Relaxed structures: TaH

In TaH, every Ta atom was replaced by V or Nb. Each began in the structure of TaH, and the atoms and the lattice relaxed within its symmetry.

TaH (Cccm), relaxed in vdW-DF3-opt2 (Quantum ESPRESSO):
{"group": "Cccm", "cell": {"a": 3.479, "b": 4.793, "c": 4.874}, "sites": [["H", "4a", 0, 0, 0.25], ["Ta", "4f", 0.25, 0.25, 0.5]]}

TaH (Cccm), relaxed in r2SCAN+rVV10 (VASP):
{"group": "Cccm", "cell": {"a": 3.492, "b": 4.788, "c": 4.866}, "sites": [["H", "4a", 0, 0, 0.25], ["Ta", "4f", 0.25, 0.25, 0.5]]}

VH (Cccm), relaxed in vdW-DF3-opt2 (Quantum ESPRESSO):
{"group": "Cccm", "cell": {"a": 3.161, "b": 4.4, "c": 4.498}, "sites": [["H", "4a", 0, 0, 0.25], ["V", "4f", 0.25, 0.25, 0.5]]}

VH (Cccm), relaxed in r2SCAN+rVV10 (VASP):
{"group": "Cccm", "cell": {"a": 3.169, "b": 4.403, "c": 4.492}, "sites": [["H", "4a", 0, 0, 0.25], ["V", "4f", 0.25, 0.25, 0.5]]}

NbH (Cccm), relaxed in vdW-DF3-opt2 (Quantum ESPRESSO):
{"group": "Cccm", "cell": {"a": 3.474, "b": 4.819, "c": 4.909}, "sites": [["H", "4a", 0, 0, 0.25], ["Nb", "4f", 0.25, 0.25, 0.5]]}

NbH (Cccm), relaxed in r2SCAN+rVV10 (VASP):
{"group": "Cccm", "cell": {"a": 3.506, "b": 4.841, "c": 4.931}, "sites": [["H", "4a", 0, 0, 0.25], ["Nb", "4f", 0.25, 0.25, 0.5]]}

NbH (Cccm), relaxed in LDA (SIESTA):
{"group": "Cccm", "cell": {"a": 3.426, "b": 4.787, "c": 4.877}, "sites": [["H", "4a", 0, 0, 0.25], ["Nb", "4f", 0.25, 0.25, 0.5]]}

VH (Cccm), held on the lattice of TaH, relaxed in vdW-DF3-opt2 (Quantum ESPRESSO):
{"group": "Cccm", "cell": {"a": 3.479, "b": 4.793, "c": 4.874}, "sites": [["H", "4a", 0, 0, 0.25], ["V", "4f", 0.25, 0.25, 0.5]]}

VH (Cccm), held on the lattice of TaH, relaxed in r2SCAN+rVV10 (VASP):
{"group": "Cccm", "cell": {"a": 3.493, "b": 4.787, "c": 4.866}, "sites": [["H", "4a", 0, 0, 0.25], ["V", "4f", 0.25, 0.25, 0.5]]}
